Relaxed structures: InAs/In0.0625Al0.5625Ga0.375As0.375Sb0.625 on InP(001)

Each layer is strained to the substrate's lattice, and an alloy is one quasirandom cell.

Bulk In0.0625Al0.5625Ga0.375As0.375Sb0.625, strained in its (001) plane (9 Al, 6 As, 6 Ga, 1 In and 10 Sb atoms), relaxed in r2SCAN+rVV10:
32
Lattice="8.3226 0 0 0 8.3226 0 0 0 12.1546" pbc="T T T"
Al 4.19 0.114 0.661
Al 4.29 4.047 0.739
Al 8.3 8.306 0.799
Ga 8.192 4.159 0.85
Sb 2.106 4.199 2.245
Sb 6.198 0.031 2.349
As 6.198 4.114 2.333
Sb 2.129 8.266 2.256
Al 6.13 6.13 3.776
Al 6.235 2.177 3.89
Al 2.212 6.24 3.896
In 2.071 2.065 3.994
As 4.212 6.24 5.33
Sb 8.295 6.241 5.324
As 4.287 2.085 5.39
As 8.187 2.075 5.397
Ga 4.186 4.165 6.709
Al 4.281 0.004 6.753
Ga 8.303 4.062 6.803
Ga 8.198 0.092 6.866
Sb 2.102 0.042 8.302
As 6.197 0.047 8.313
Sb 2.113 4.122 8.293
Sb 6.213 4.154 8.327
Al 6.234 6.369 9.729
Ga 6.15 2.011 9.839
Al 2.076 6.229 9.848
Ga 2.189 2.098 9.945
As 4.208 2.09 11.371
Sb 8.295 2.084 11.389
Sb 4.208 6.232 11.377
Sb 8.266 6.226 11.379

A superlattice of the two layers (15 Al, 34 As, 7 Ga, 26 In and 14 Sb atoms), relaxed in r2SCAN:
96
Lattice="8.3226 0 0 0 8.3226 0 0 0 37.156" pbc="T T T"
In 4.205 8.304 0.696
In 8.273 0.039 0.772
In 8.301 4.133 0.834
In 4.18 4.175 0.763
As 2.098 0.009 2.275
As 2.099 4.152 2.345
As 6.22 4.173 2.393
As 6.217 8.312 2.369
In 2.102 2.061 3.912
In 6.222 2.076 3.942
In 2.081 6.261 3.892
In 6.238 6.247 3.963
As 0.009 2.075 5.488
As 4.154 2.075 5.528
As 0.018 6.247 5.504
As 4.141 6.248 5.511
In 0.004 0.004 7.085
In 0.006 4.156 7.077
In 4.155 4.167 7.093
In 4.157 8.318 7.101
As 2.077 -0.001 8.672
As 2.076 4.161 8.672
As 6.246 4.162 8.667
As 6.246 8.321 8.668
In 2.079 2.079 10.247
In 2.081 6.243 10.25
In 6.243 2.077 10.252
In 6.243 6.244 10.254
As 0.006 2.072 11.832
As 4.156 2.071 11.83
As 0.005 6.249 11.83
As 4.158 6.249 11.836
In 4.142 0.002 13.432
In 0.008 4.162 13.395
In 4.156 4.155 13.4
In 0.02 8.32 13.426
As 6.246 0.004 14.981
As 2.079 4.163 14.986
As 6.246 4.152 14.957
As 2.077 8.316 15.052
In 6.241 6.228 16.527
In 2.066 2.112 16.6
In 6.263 2.088 16.551
In 2.082 6.205 16.615
As 4.189 2.111 18.15
As 8.301 2.107 18.205
As 4.206 6.209 18.169
As 8.278 6.204 18.167
Al 4.199 0.008 19.438
Al 8.291 8.3 19.475
Al 4.27 4.148 19.557
Ga 8.223 4.173 19.615
Sb 2.1 8.239 20.987
Sb 6.229 0.016 21.095
As 6.216 4.137 21.097
Sb 2.098 4.222 21.056
Al 6.236 2.173 22.63
Al 6.158 6.139 22.553
In 2.072 2.04 22.732
Al 2.194 6.263 22.687
As 4.288 2.08 24.138
As 8.188 2.071 24.15
As 4.219 6.248 24.087
Sb 8.295 6.246 24.123
Al 4.281 0.007 25.516
Ga 4.189 4.164 25.463
Ga 8.197 0.103 25.64
Ga 8.308 4.051 25.572
Sb 2.105 0.043 27.071
As 6.194 0.05 27.08
Sb 2.12 4.119 27.062
Sb 6.213 4.153 27.092
Al 6.231 6.374 28.497
Ga 6.152 2.009 28.607
Al 2.076 6.229 28.618
Ga 2.194 2.095 28.717
As 4.214 2.084 30.139
Sb 4.208 6.239 30.15
Sb 8.262 6.235 30.15
Sb 8.295 2.075 30.159
Al 4.19 0.119 31.598
Al 4.297 4.043 31.651
Al 8.301 8.308 31.742
Ga 8.175 4.158 31.762
Sb 2.105 4.194 33.127
Sb 2.133 8.283 33.206
Sb 6.195 0.04 33.294
As 6.189 4.107 33.261
Al 6.117 6.123 34.703
Al 2.229 6.212 34.79
In 2.054 2.106 34.929
Al 6.231 2.183 34.851
As 4.197 6.203 36.24
Sb 8.313 6.215 36.177
As 4.268 2.111 36.329
As 8.181 2.116 36.348
